Relaxed point defects in Sr4Li4Sb3As (Pm)

Each is one defect in a periodic cell, named by the atoms that it adds and removes. Nearby atoms may have rearranged, and its site needn't be the most stable one. Unless it was free, the lattice is the bulk crystal's, which may come from another functional.

Sb in place of one Sr atom (As4Li16Sb13Sr15, charge -2, atomic moments summing to 0.4 μB), relaxed in r2SCAN+rVV10:
48
Lattice="-7.9022 0 -8.3428 7.9461 0 -8.3566 7.9241 -9.4685 -0.0069" pbc="T T T"
Li 5.284 -4.635 -15.194
Li 2.892 -2.397 -13.966
As 5.412 -6.946 -13.94
Sb 7.659 -8.391 -13.46
Sr 11.935 -9.458 -12.256
Sr -3.738 -0.019 -12.253
Sr 4.046 -4.732 -12.165
Li -0.694 -1.379 -11.976
Sb 1.825 -7.151 -11.189
Sb 1.879 -2.407 -11.199
Sb 9.814 -7.05 -11.102
Li 6.733 -2.423 -11.069
Li 6.849 -7.312 -10.985
Li 1.139 -0.01 -10.01
Li 1.349 -4.787 -9.78
Li 9.164 -4.698 -9.754
Sb -1.755 -4.807 -9.641
Sb 6.212 -4.79 -9.635
Sb 6.184 -0.062 -9.64
Sb -1.758 -0.045 -9.525
Sr -3.941 -2.423 -8.783
Sr 3.998 -7.165 -8.614
Sr 11.903 -7.145 -8.589
Sr 3.987 -2.4 -8.619
Sr -0.031 -7.152 -8.022
Sr -0.05 -2.413 -8.041
Sr 7.892 -7.139 -7.863
Sr 7.874 -2.296 -7.716
Sb -5.532 -0.093 -7.07
Sb 2.183 -4.799 -7.015
Sb 10.112 -4.736 -6.969
Sb 2.189 -0.052 -6.996
Li 5.294 -4.82 -6.816
Li -2.608 -0.102 -6.793
Li 5.451 -0.073 -6.774
Li 2.264 -7.201 -5.594
Li 10.558 -7.149 -5.559
As 5.594 -2.53 -5.579
Li 2.785 -2.428 -5.61
As 5.852 -7.147 -5.433
As -2.112 -2.413 -5.426
Sr -0.062 -4.848 -4.551
Sr -0.008 -0.064 -4.523
Sr 7.838 -4.685 -4.411
Sr 4.041 -4.809 -3.9
Sb 1.79 -2.41 -2.918
Li 6.619 -7.154 -2.77
Li 1.326 -0.085 -1.449

Sb in place of one Sr atom (As4Li16Sb13Sr15, charge -4, atomic moments summing to 0.4 μB), relaxed in r2SCAN+rVV10:
48
Lattice="-7.9022 0 -8.3428 7.9461 0 -8.3566 7.9241 -9.4685 -0.0069" pbc="T T T"
Li 5.222 -4.874 -15.354
As 5.667 -7.06 -13.781
Li 3.424 -1.546 -13.36
Sr 7.869 -9.465 -12.9
Sr 3.961 -4.614 -12.402
Sr 3.923 -9.461 -12.219
Sb 9.473 -6.96 -11.356
Sb 4.79 -0.078 -11.37
Sb 1.738 -7.142 -11.305
Sb 1.537 -2.504 -11.347
Li 6.5 -7.015 -11.247
Li -1.435 -2.438 -11.246
Li 6.683 -2.127 -10.875
Li 2.142 -0.005 -10.413
Li 1.196 -4.811 -9.887
Li 9.125 -4.666 -9.888
Sb 5.995 -9.461 -9.764
Sb -1.842 -4.854 -9.789
Sb 6.089 -4.624 -9.763
Sr 11.876 -7.26 -8.975
Sb 14.446 -9.463 -8.936
Sr 3.943 -2.234 -8.928
Sr 3.921 -7.05 -8.596
Sr -4.004 -2.411 -8.61
Sr 7.878 -7.171 -8.226
Sr -0.057 -2.296 -8.238
Sr 0.002 -6.992 -7.655
Sr 7.948 -2.461 -7.668
Sb 10.117 -4.874 -7.153
Sb 10.109 -9.466 -7.131
Sb 2.176 -4.588 -7.147
Sb 2.235 -9.452 -7.034
Li 5.247 -4.603 -6.979
Li -2.795 -0.002 -6.729
Li 5.174 -0.003 -6.656
As 5.823 -6.935 -5.881
As -2.115 -2.546 -5.923
Li 10.766 -7.135 -5.767
Li 2.822 -2.33 -5.756
As 5.642 -2.402 -5.441
Li 3.454 -7.968 -4.93
Sr -0.25 -0.003 -4.741
Sr 7.801 -4.89 -4.624
Sr -0.131 -4.558 -4.624
Sr 3.919 -4.823 -4.068
Sb 1.713 -2.314 -2.953
Li 6.634 -7.341 -2.586
Li 9.184 -9.463 -1.413

Li in place of one As atom (As3Li17Sb12Sr16, charge +2), relaxed in r2SCAN+rVV10:
48
Lattice="-7.9022 0 -8.3428 7.9461 0 -8.3566 7.9241 -9.4685 -0.0069" pbc="T T T"
Li 5.272 -4.754 -15.189
Li 2.863 -2.398 -14.021
As 5.8 -7.106 -13.827
Sr -0.017 -0.025 -12.891
Sr 4.064 -4.743 -12.252
Sr 4.059 -9.453 -12.237
Sr 3.992 -0.174 -12.134
Sb 1.755 -7.104 -11.326
Sb 9.766 -7.102 -11.251
Li 6.653 -7.096 -11.168
Sb 1.779 -2.396 -11.233
Li -1.259 -2.357 -11.104
Li 6.698 -2.365 -11.093
Li 1.282 -4.775 -9.821
Li 9.205 -4.706 -9.834
Li 1.264 -0.037 -9.826
Sb 14.144 -9.464 -9.667
Sb -1.712 -4.744 -9.67
Sb 6.183 -4.733 -9.653
Sb 6.194 -9.461 -9.637
Sr 3.903 -7.097 -8.873
Sr 3.947 -2.327 -8.75
Sr 11.919 -7.105 -8.739
Sr -3.971 -2.405 -8.733
Sr 7.991 -7.097 -8.063
Sr -0.07 -7.101 -7.904
Sr -0.026 -2.392 -7.936
Sr 7.902 -2.35 -7.929
Sb 10.154 -4.733 -7.058
Sb 2.232 -0.007 -7.055
Sb 2.336 -9.415 -6.982
Sb 2.33 -4.793 -6.983
Li 5.24 -4.45 -6.941
Li -2.677 -0.271 -6.932
Li 13.178 -9.467 -6.832
Li 5.108 -7.109 -5.697
Li 10.753 -7.106 -5.68
Li 2.843 -2.343 -5.663
Li 2.269 -7.11 -5.553
As -2.154 -2.381 -5.491
As 5.769 -2.359 -5.438
Sr 7.955 -4.647 -4.552
Sr 0.033 -0.091 -4.565
Sr -0.041 -4.701 -4.543
Sr 3.968 -4.565 -3.795
Sb 1.763 -2.335 -2.879
Li 6.804 -7.107 -2.646
Li 9.18 -9.44 -1.474

Li in place of one As atom (As3Li17Sb12Sr16, charge +4), relaxed in r2SCAN+rVV10:
48
Lattice="-7.9022 0 -8.3428 7.9461 0 -8.3566 7.9241 -9.4685 -0.0069" pbc="T T T"
Li 5.415 -4.763 -15.202
Li 2.93 -2.399 -14.016
As 6.098 -7.101 -13.841
Sr 0.017 -0.228 -12.816
Sr 4.146 -9.443 -12.27
Sr 4.149 -4.767 -12.271
Sr 4.035 -0.209 -12.132
Sb 1.763 -7.104 -11.384
Sb 9.895 -7.102 -11.308
Li 6.777 -7.1 -11.22
Sb 1.882 -2.423 -11.185
Li 6.684 -2.343 -11.052
Li -1.241 -2.381 -11.038
Li 1.363 -4.764 -9.813
Li 9.309 -4.696 -9.833
Li 1.387 -0.052 -9.823
Sb 14.197 -9.467 -9.724
Sb -1.659 -4.737 -9.712
Sb 6.255 -9.448 -9.62
Sb 6.257 -4.757 -9.627
Sr 3.954 -7.103 -8.952
Sr 12.008 -7.099 -8.749
Sr -3.902 -2.409 -8.703
Sr 4.022 -2.321 -8.709
Sr 8.134 -7.108 -8.178
Sr 0.001 -7.102 -8.09
Sr 7.972 -2.351 -7.956
Sr 0.043 -2.384 -7.946
Sb 10.233 -4.738 -7.057
Sb 10.238 -9.467 -7.049
Li 5.24 -4.466 -6.962
Li -2.699 -0.268 -6.955
Sb 2.35 -9.352 -6.929
Li 13.319 -9.42 -6.853
Sb 2.354 -4.861 -6.935
Li 10.669 -7.105 -5.699
Li 2.903 -2.352 -5.667
Li 3.231 -7.108 -5.64
As 5.822 -2.408 -5.476
As -2.103 -2.329 -5.483
Li 0.873 -7.111 -5.407
Sr 8.072 -4.555 -4.534
Sr -0.009 -4.508 -4.47
Sr 0.14 -0.175 -4.536
Sr 4.014 -4.527 -3.786
Sb 1.858 -2.312 -2.836
Li 6.884 -7.096 -2.605
Li 9.27 -9.448 -1.474

Li in place of one As atom (As3Li17Sb12Sr16, charge -2, atomic moments summing to 0.5 μB), loosely relaxed in r2SCAN+rVV10:
48
Lattice="-7.9022 0 -8.3428 7.9461 0 -8.3566 7.9241 -9.4685 -0.0069" pbc="T T T"
Li 5.264 -4.756 -15.183
Li 2.849 -2.388 -14.009
As 5.769 -7.099 -13.84
Sr -0.047 -0.009 -12.909
Sr 4.058 -9.456 -12.235
Sr 4.043 -4.751 -12.241
Sr 4.058 -0.017 -12.225
Sb 9.656 -7.102 -11.274
Sb 1.784 -2.371 -11.273
Sb 1.842 -7.103 -11.222
Li 6.638 -7.087 -11.15
Li -1.267 -2.375 -11.145
Li 6.671 -2.357 -11.145
Li 1.256 -4.74 -9.821
Li 9.175 -4.736 -9.849
Li 1.234 -0.005 -9.837
Sb 6.159 -4.705 -9.728
Sb -1.765 -0.019 -9.705
Sb -1.739 -4.718 -9.631
Sb 6.2 -0.019 -9.605
Sr 11.884 -7.101 -8.811
Sr -3.978 -2.387 -8.735
Sr 3.937 -2.347 -8.749
Sr 3.992 -7.088 -8.635
Sr 7.832 -7.095 -7.956
Sr -0.068 -7.107 -7.894
Sr 7.819 -2.418 -7.886
Sr -0.097 -2.325 -7.901
Sb 10.176 -9.467 -7.085
Sb 10.179 -4.74 -7.082
Sb 2.17 -4.704 -7.041
Sb -5.729 -0.025 -7.025
Li 5.259 -4.578 -6.877
Li 13.168 -9.449 -6.844
Li -2.655 -0.137 -6.845
Li 10.718 -7.11 -5.684
Li 2.829 -2.356 -5.664
Li 2.646 -7.101 -5.629
Li 5.74 -7.098 -5.502
As -2.183 -2.437 -5.472
As 5.732 -2.296 -5.481
Sr -0.064 -4.719 -4.56
Sr 7.893 -4.743 -4.587
Sr -0.007 -0.007 -4.578
Sr 4.041 -4.732 -3.917
Sb 1.783 -2.368 -2.919
Li 6.743 -7.125 -2.653
Li 1.25 -0.016 -1.454

Li in place of one As atom (As3Li17Sb12Sr16, charge -4), loosely relaxed in r2SCAN+rVV10:
48
Lattice="-7.9022 0 -8.3428 7.9461 0 -8.3566 7.9241 -9.4685 -0.0069" pbc="T T T"
Li 5.276 -4.75 -15.174
Li 2.818 -2.377 -13.991
As 5.772 -7.1 -13.82
Sr -0.036 -0.024 -12.904
Sr 12.037 -9.42 -12.293
Sr 4.05 -9.444 -12.222
Sr 4.029 -4.748 -12.238
Sb 9.624 -7.103 -11.273
Sb 1.786 -2.368 -11.275
Sb 1.877 -7.102 -11.178
Li 6.683 -2.345 -11.158
Li 6.657 -7.095 -11.11
Li -1.258 -2.396 -11.133
Li 1.268 -4.732 -9.802
Li 9.195 -4.735 -9.836
Li 1.268 -0.002 -9.84
Sb 6.171 -4.69 -9.723
Sb -1.757 -0.052 -9.712
Sb -1.735 -4.699 -9.587
Sb 6.216 -0.034 -9.596
Sr 11.892 -7.11 -8.877
Sr 3.913 -2.33 -8.789
Sr -4.004 -2.384 -8.71
Sr 4.019 -7.1 -8.567
Sr -0.049 -7.126 -7.878
Sr 7.863 -7.107 -7.924
Sr 7.827 -2.44 -7.852
Sr -0.065 -2.301 -7.871
Sb 10.203 -4.736 -7.084
Sb 2.287 -0.008 -7.071
Sb 2.177 -4.694 -7.045
Sb -5.764 -0.03 -7.008
Li 5.22 -4.577 -6.863
Li -2.615 -0.128 -6.881
Li 5.26 -0.003 -6.832
Li 10.719 -7.102 -5.691
Li 2.87 -2.362 -5.671
Li 2.644 -7.094 -5.643
Li 5.726 -7.102 -5.493
As -2.181 -2.451 -5.463
As 5.73 -2.308 -5.481
Sr 7.935 -9.416 -4.574
Sr 7.878 -4.789 -4.576
Sr -0.039 -4.725 -4.562
Sr 4.044 -4.77 -3.902
Sb 1.802 -2.364 -2.921
Li 6.746 -7.114 -2.638
Li 1.297 -0.016 -1.434

Li in place of one As atom (As3Li17Sb12Sr16, charge +1, atomic moments summing to 0.3 μB), relaxed in r2SCAN+rVV10:
48
Lattice="-7.9022 0 -8.3428 7.9461 0 -8.3566 7.9241 -9.4685 -0.0069" pbc="T T T"
Li 5.262 -4.768 -15.19
Li 2.844 -2.399 -14.024
As 5.776 -7.105 -13.832
Sr -0.022 -0.008 -12.909
Sr 4.051 -4.744 -12.252
Sr 4.055 -9.451 -12.235
Sr 4.015 -0.15 -12.175
Sb 1.767 -7.104 -11.306
Sb 9.747 -7.1 -11.271
Li 6.638 -7.094 -11.162
Sb 1.779 -2.383 -11.24
Li 6.673 -2.382 -11.11
Li -1.268 -2.341 -11.115
Li 1.266 -4.765 -9.823
Li 9.203 -4.714 -9.849
Li 1.251 -0.022 -9.832
Sb -1.733 -4.745 -9.692
Sb 6.17 -4.727 -9.678
Sb 6.172 -9.454 -9.63
Sb 6.203 -0.007 -9.646
Sr 3.915 -7.08 -8.788
Sr 11.905 -7.105 -8.763
Sr -3.974 -2.397 -8.727
Sr 3.942 -2.344 -8.729
Sr 7.95 -7.075 -8.043
Sr -0.08 -7.105 -7.891
Sr -0.056 -2.385 -7.936
Sr 7.876 -2.363 -7.93
Sb 10.134 -9.46 -7.072
Sb 10.15 -4.736 -7.07
Sb 2.272 -9.447 -7.016
Sb 2.253 -4.752 -7.015
Li 5.268 -4.523 -6.892
Li -2.696 -0.228 -6.855
Li 13.165 -9.451 -6.835
Li 10.74 -7.107 -5.683
Li 2.815 -2.332 -5.672
Li 2.451 -7.112 -5.596
Li 5.532 -7.102 -5.54
As -2.169 -2.431 -5.492
As 5.748 -2.305 -5.465
Sr -0.052 -4.718 -4.555
Sr 7.933 -4.635 -4.564
Sr 0.008 -0.113 -4.559
Sr 3.983 -4.589 -3.862
Sb 1.77 -2.35 -2.893
Li 6.817 -7.133 -2.631
Li 9.174 -9.454 -1.471

Li in place of one As atom (As3Li17Sb12Sr16, charge +3, atomic moments summing to 0.2 μB), relaxed in r2SCAN+rVV10:
48
Lattice="-7.9022 0 -8.3428 7.9461 0 -8.3566 7.9241 -9.4685 -0.0069" pbc="T T T"
Li 5.422 -4.771 -15.208
Li 2.917 -2.39 -14.009
As 6.116 -7.103 -13.85
Sr 0.018 -0.215 -12.825
Sr 4.148 -9.442 -12.272
Sr 4.152 -4.76 -12.277
Sr 4.052 -0.175 -12.145
Sb 1.79 -7.104 -11.351
Sb 9.878 -7.103 -11.292
Li 6.813 -7.099 -11.216
Sb 1.885 -2.418 -11.195
Li -1.26 -2.386 -11.061
Li 6.684 -2.34 -11.058
Li 1.367 -4.758 -9.816
Li 9.301 -4.709 -9.83
Li 1.374 -0.034 -9.819
Sb -1.67 -4.736 -9.703
Sb 6.254 -4.747 -9.65
Sb 6.257 -0.002 -9.701
Sb 6.258 -9.455 -9.642
Sr 3.97 -7.1 -8.911
Sr 11.979 -7.101 -8.739
Sr -3.898 -2.388 -8.685
Sr 4.026 -2.345 -8.691
Sr -0.003 -7.102 -8.117
Sr 8.057 -7.102 -8.095
Sr 0.036 -2.383 -7.95
Sr 7.964 -2.355 -7.947
Sb 10.226 -4.742 -7.051
Sb 10.23 -9.465 -7.045
Sb 2.329 -9.358 -6.94
Li 13.324 -9.43 -6.854
Sb 2.329 -4.851 -6.946
Li 5.269 -4.554 -6.921
Li -2.662 -0.178 -6.916
Li 3.394 -7.111 -5.672
Li 10.642 -7.105 -5.681
Li 2.891 -2.356 -5.655
As 5.812 -2.401 -5.474
As -2.109 -2.337 -5.5
Li 0.976 -7.101 -5.435
Sr 8.032 -4.597 -4.537
Sr -0.008 -4.516 -4.48
Sr 0.104 -0.136 -4.541
Sr 4.026 -4.565 -3.801
Sb 1.858 -2.312 -2.847
Li 6.807 -7.101 -2.693
Li 9.266 -9.456 -1.473

Li in place of one As atom (As3Li17Sb12Sr16, charge -1, atomic moments summing to 0.3 μB), relaxed in r2SCAN+rVV10:
48
Lattice="-7.9022 0 -8.3428 7.9461 0 -8.3566 7.9241 -9.4685 -0.0069" pbc="T T T"
Li 5.259 -4.74 -15.187
Li 2.85 -2.385 -14.012
As 5.755 -7.106 -13.838
Sr -0.03 -0.008 -12.917
Sr 4.039 -9.454 -12.236
Sr 4.046 -4.75 -12.239
Sr 4.034 -0.03 -12.224
Sb 9.679 -7.105 -11.26
Sb 1.789 -2.374 -11.265
Sb 1.835 -7.102 -11.226
Li 6.642 -7.094 -11.15
Li -1.266 -2.373 -11.137
Li 6.668 -2.349 -11.147
Li 9.18 -4.731 -9.85
Li 1.265 -4.744 -9.809
Li 1.245 -0.021 -9.84
Sb 6.165 -4.708 -9.699
Sb -1.757 -0.022 -9.687
Sb -1.744 -4.723 -9.631
Sb 6.193 -0.01 -9.624
Sr 11.884 -7.103 -8.777
Sr 3.967 -7.098 -8.668
Sr -3.984 -2.388 -8.742
Sr 3.935 -2.345 -8.747
Sr 7.902 -7.105 -7.998
Sr -0.06 -7.109 -7.887
Sr -0.077 -2.359 -7.913
Sr 7.846 -2.388 -7.919
Sb 10.162 -4.728 -7.077
Sb 2.234 -0.008 -7.071
Sb 2.198 -4.719 -7.034
Sb -5.728 -0.022 -7.03
Li 5.245 -4.581 -6.885
Li -2.696 -0.143 -6.875
Li 13.166 -9.463 -6.838
Li 10.691 -7.107 -5.678
Li 2.824 -2.359 -5.661
Li 2.627 -7.121 -5.624
Li 5.71 -7.098 -5.501
As -2.183 -2.412 -5.48
As 5.742 -2.323 -5.482
Sr 7.928 -9.459 -4.58
Sr -0.055 -4.724 -4.569
Sr 7.929 -4.722 -4.572
Sr 4.012 -4.707 -3.883
Sb 1.773 -2.365 -2.92
Li 6.765 -7.098 -2.646
Li 1.249 -0.007 -1.461

Li in place of one As atom (As3Li17Sb12Sr16, charge -3, atomic moments summing to 0.2 μB), loosely relaxed in r2SCAN+rVV10:
48
Lattice="-7.9022 0 -8.3428 7.9461 0 -8.3566 7.9241 -9.4685 -0.0069" pbc="T T T"
Li 5.276 -4.744 -15.174
Li 2.849 -2.378 -13.992
As 5.78 -7.101 -13.827
Sr -0.042 -0.026 -12.898
Sr 12.027 -9.421 -12.268
Sr 4.064 -9.46 -12.227
Sr 4.048 -4.748 -12.238
Sb 9.636 -7.1 -11.278
Sb 1.806 -2.361 -11.275
Sb 1.865 -7.098 -11.205
Li 6.646 -7.088 -11.143
Li -1.254 -2.388 -11.123
Li 6.685 -2.352 -11.141
Li 1.262 -4.725 -9.811
Li 9.178 -4.744 -9.84
Li 1.269 -0.008 -9.836
Sb 6.163 -4.708 -9.728
Sb -1.756 -0.035 -9.716
Sb -1.724 -4.699 -9.584
Sb 6.21 -0.037 -9.583
Sr 11.9 -7.109 -8.861
Sr -3.972 -2.394 -8.735
Sr 3.946 -2.336 -8.749
Sr 3.995 -7.101 -8.618
Sr -0.062 -7.115 -7.882
Sr 7.821 -7.11 -7.941
Sr 7.82 -2.441 -7.871
Sr -0.089 -2.294 -7.86
Sb 10.199 -9.464 -7.077
Sb 10.198 -4.746 -7.077
Sb 2.18 -4.701 -7.041
Sb -5.745 -0.035 -7.021
Li 5.258 -4.584 -6.865
Li -2.62 -0.125 -6.874
Li 13.18 -9.466 -6.834
Li 10.737 -7.108 -5.689
Li 2.858 -2.363 -5.657
Li 2.639 -7.103 -5.638
Li 5.75 -7.099 -5.474
As 5.734 -2.299 -5.479
As -2.18 -2.441 -5.447
Sr 7.911 -9.432 -4.568
Sr 7.887 -4.768 -4.582
Sr -0.056 -4.712 -4.555
Sr 4.069 -4.779 -3.903
Sb 1.791 -2.37 -2.919
Li 6.73 -7.106 -2.627
Li 1.261 -0.02 -1.448

Li in place of one Sb atom (As4Li17Sb11Sr16, charge +2), relaxed in r2SCAN+rVV10:
48
Lattice="-7.9022 0 -8.3428 7.9461 0 -8.3566 7.9241 -9.4685 -0.0069" pbc="T T T"
Li 5.266 -4.702 -15.184
Li 2.825 -2.37 -14.008
As 5.817 -7.105 -13.847
Sr -0.069 -0.14 -12.98
Sr 4.035 -4.694 -12.246
Sr -3.895 -0.054 -12.229
Sr 4.11 -0.061 -12.248
Sb 1.831 -7.099 -11.255
Li 6.188 -7.096 -11.266
Sb 1.817 -2.345 -11.283
Li -1.22 -2.383 -11.095
Li 6.698 -2.352 -11.096
Li 9.108 -7.108 -11.039
Li 1.279 -4.733 -9.815
Sb 6.304 -9.393 -9.726
Sb 6.301 -4.809 -9.725
Li 9.217 -4.588 -9.709
Li 1.29 -0.169 -9.701
Sb -1.731 -4.732 -9.635
Sb 6.189 -0.003 -9.649
Sr 3.948 -7.102 -8.724
Sr 3.993 -2.389 -8.712
Sr -3.932 -2.34 -8.695
Sr 11.967 -7.108 -8.634
Sr -0.017 -7.1 -7.901
Sr -0.057 -2.387 -7.9
Sr 7.873 -2.353 -7.92
Sr 7.818 -7.104 -7.763
Sb 10.162 -4.75 -7.057
Sb 2.243 -9.46 -7.001
Sb 10.151 -9.467 -7.042
Sb 2.25 -4.745 -7.016
Li 5.269 -9.442 -6.822
Li 5.258 -4.753 -6.822
Li 5.251 -0.03 -6.831
Li 2.954 -7.099 -5.708
Li 2.828 -2.382 -5.664
Li 10.733 -7.112 -5.614
As 5.75 -2.392 -5.501
As -2.169 -2.349 -5.487
As 5.715 -7.104 -5.416
Sr -0.086 -4.6 -4.63
Sr 7.913 -4.74 -4.549
Sr -0.001 -0.007 -4.522
Sr 4.085 -4.684 -3.872
Sb 1.79 -2.392 -2.874
Li 6.666 -7.102 -2.756
Li 9.173 -9.456 -1.455

Li in place of one Sb atom (As4Li17Sb11Sr16, charge +4), relaxed in r2SCAN+rVV10:
48
Lattice="-7.9022 0 -8.3428 7.9461 0 -8.3566 7.9241 -9.4685 -0.0069" pbc="T T T"
Li 5.363 -4.675 -15.196
Li 2.787 -2.344 -14.058
As 5.929 -7.103 -13.799
Sr -0.041 -0.153 -13.001
Sr 4.072 -4.484 -12.316
Sr -3.857 -0.259 -12.307
Sr 4.245 -0.16 -12.283
Li 4.971 -7.103 -11.432
Sb 2.057 -7.106 -11.255
Sb 1.857 -2.279 -11.238
Li -1.133 -2.368 -11.076
Li 6.793 -2.358 -11.081
Li 7.289 -7.099 -10.985
Li 1.389 -9.465 -9.787
Sb 6.327 -9.333 -9.768
Sb 6.321 -4.87 -9.766
Li 1.393 -4.761 -9.79
Sb 14.192 -9.466 -9.659
Sb -1.652 -4.739 -9.654
Li 9.178 -4.6 -9.677
Li 1.272 -0.139 -9.675
Sr -3.877 -2.355 -8.689
Sr 4.051 -2.378 -8.693
Sr 4.011 -7.108 -8.605
Sr 12.111 -7.096 -8.53
Sr 0.066 -7.102 -7.897
Sr 0.001 -2.387 -7.922
Sr 7.933 -2.346 -7.931
Sr 7.859 -7.104 -7.646
Sb 10.219 -9.444 -7.066
Sb 10.215 -4.765 -7.07
Sb 2.301 -9.453 -6.971
Sb 2.303 -4.757 -6.97
Li 5.343 -9.464 -6.833
Li 5.342 -4.738 -6.832
Li 5.339 -0.048 -6.842
Li 3.097 -7.112 -5.767
Li 2.767 -2.41 -5.703
Li 10.863 -7.108 -5.574
As 5.837 -2.411 -5.533
As -2.085 -2.33 -5.521
As 5.734 -7.103 -5.359
Sr -0.068 -4.584 -4.651
Sr 8.007 -9.467 -4.506
Sr 8.004 -4.738 -4.503
Sr 4.219 -4.589 -3.928
Sb 1.839 -2.458 -2.885
Li 6.657 -7.102 -2.75

Li in place of one Sb atom (As4Li17Sb11Sr16, charge -2, atomic moments summing to 0.5 μB), relaxed in r2SCAN+rVV10:
48
Lattice="-7.9022 0 -8.3428 7.9461 0 -8.3566 7.9241 -9.4685 -0.0069" pbc="T T T"
Li 5.275 -4.762 -15.178
Li 2.855 -2.362 -13.995
As 5.754 -7.067 -13.759
Sr -0.029 -0.002 -13.009
Sr 12.044 -9.467 -12.189
Sr 4.068 -4.707 -12.215
Sr -3.872 -0.007 -12.194
Sb 1.811 -7.09 -11.257
Sb 9.69 -7.106 -11.276
Sb 1.766 -2.37 -11.273
Li 6.656 -2.353 -11.171
Li 6.667 -7.099 -11.137
Li -1.267 -2.367 -11.122
Li 1.289 -0.005 -9.853
Li 1.266 -4.746 -9.821
Li 9.197 -4.732 -9.822
Sb 6.183 -4.725 -9.659
Sb -1.745 0 -9.654
Li 14.098 -9.461 -9.637
Sb -1.743 -4.738 -9.638
Sr 11.929 -7.176 -8.723
Sr 3.984 -7.08 -8.706
Sr -3.948 -2.391 -8.697
Sr 3.976 -2.29 -8.723
Sr -0.095 -7.179 -7.957
Sr 7.868 -7.097 -7.95
Sr -0.065 -2.372 -7.929
Sr 7.814 -2.295 -7.943
Sb 10.1 -9.467 -7.022
Sb 2.204 -4.74 -7.04
Sb 10.135 -4.732 -7.049
Sb -5.648 -0.001 -7.049
Li 5.25 -9.455 -6.83
Li 5.235 -4.705 -6.824
Li 5.269 -0.026 -6.746
Li 2.819 -7.123 -5.648
As 5.758 -7.069 -5.552
Li 10.751 -7.099 -5.647
Li 2.828 -2.387 -5.629
As -2.168 -2.398 -5.525
As 5.725 -2.414 -5.384
Sr 7.889 -9.461 -4.564
Sr -0.038 -4.75 -4.57
Sr 7.889 -4.713 -4.579
Sr 4.049 -4.779 -3.852
Sb 1.79 -2.379 -2.905
Li 6.659 -7.106 -2.826
Li 1.306 -0.009 -1.51

Li in place of one Sb atom (As4Li17Sb11Sr16, charge -4), loosely relaxed in r2SCAN+rVV10:
48
Lattice="-7.9022 0 -8.3428 7.9461 0 -8.3566 7.9241 -9.4685 -0.0069" pbc="T T T"
Li 5.281 -4.778 -15.174
Li 2.841 -2.347 -14
As 5.764 -7.051 -13.746
Sr -0.024 0.001 -13.051
Sr 4.055 -4.684 -12.216
Sr -3.89 -0.022 -12.195
Sr 12.037 -9.466 -12.132
Sb 1.835 -7.076 -11.267
Sb 9.668 -7.096 -11.292
Sb 1.732 -2.375 -11.289
Li 6.61 -2.38 -11.168
Li 6.663 -7.1 -11.127
Li -1.273 -2.369 -11.123
Li 9.241 -9.463 -9.858
Li 1.251 -4.748 -9.838
Li 9.225 -4.738 -9.827
Sb 6.19 -9.466 -9.667
Li 14.113 -9.464 -9.656
Sb 6.178 -4.762 -9.658
Sb -1.731 -4.72 -9.652
Sr 11.939 -7.192 -8.733
Sr 3.964 -7.097 -8.698
Sr -3.938 -2.385 -8.684
Sr 3.957 -2.273 -8.742
Sr -0.08 -7.196 -7.967
Sr 7.804 -2.267 -8.004
Sr 7.886 -7.107 -7.94
Sr -0.044 -2.352 -7.915
Sb 10.145 -4.729 -7.058
Sb 10.083 -9.463 -6.988
Sb 2.194 -4.744 -7.045
Sb -5.622 -0.009 -7.044
Li 5.235 -4.702 -6.847
Li -2.681 -0.002 -6.768
Li 5.25 -0.017 -6.768
Li 2.816 -7.133 -5.643
As 5.753 -7.059 -5.554
Li 10.749 -7.092 -5.648
Li 2.793 -2.388 -5.627
As -2.159 -2.427 -5.539
As 5.72 -2.405 -5.41
Sr -0.011 -4.738 -4.56
Sr 7.911 -4.713 -4.618
Sr -0.078 0.001 -4.476
Sr 4.053 -4.801 -3.841
Sb 1.829 -2.392 -2.892
Li 6.68 -7.072 -2.776
Li 9.239 -9.467 -1.521

Li in place of one Sb atom (As4Li17Sb11Sr16, charge +1, atomic moments summing to 0.2 μB), relaxed in r2SCAN+rVV10:
48
Lattice="-7.9022 0 -8.3428 7.9461 0 -8.3566 7.9241 -9.4685 -0.0069" pbc="T T T"
Li 5.255 -4.72 -15.176
Li 2.822 -2.373 -13.99
As 5.791 -7.109 -13.82
Sr -0.06 -0.098 -12.919
Sr 4.038 -4.713 -12.229
Sr -3.901 -0.038 -12.216
Sr 4.09 -0.041 -12.24
Sb 1.808 -2.35 -11.273
Sb 1.808 -7.101 -11.246
Li 6.351 -7.102 -11.206
Li 9.529 -7.113 -11.214
Li -1.246 -2.39 -11.095
Li 6.683 -2.36 -11.107
Li 1.267 -4.735 -9.819
Li 9.189 -4.644 -9.755
Sb 6.223 -9.442 -9.691
Sb 6.257 -4.781 -9.698
Li 1.296 -0.077 -9.71
Sb -1.753 -4.741 -9.631
Sb 6.188 -0.002 -9.643
Sr 3.942 -7.102 -8.72
Sr -3.958 -2.36 -8.686
Sr 3.973 -2.365 -8.716
Sr 11.919 -7.134 -8.641
Sr -0.04 -7.095 -7.877
Sr 7.844 -7.133 -7.853
Sr -0.061 -2.375 -7.916
Sr 7.871 -2.357 -7.918
Sb 10.145 -4.753 -7.05
Sb 2.243 -4.715 -7.071
Sb 2.222 -9.456 -6.988
Sb 2.221 -0.017 -6.987
Li 5.256 -9.45 -6.819
Li 5.262 -4.744 -6.839
Li 5.253 -0.021 -6.81
Li 2.901 -7.047 -5.711
Li 2.812 -2.379 -5.651
Li 10.72 -7.116 -5.611
As -2.175 -2.357 -5.475
As 5.759 -2.382 -5.488
As 5.725 -7.103 -5.441
Sr 7.903 -4.747 -4.556
Sr -0.051 -4.646 -4.621
Sr -0.02 -0.005 -4.527
Sr 4.071 -4.686 -3.896
Sb 1.781 -2.388 -2.868
Li 6.653 -7.098 -2.751
Li 9.162 -9.453 -1.451
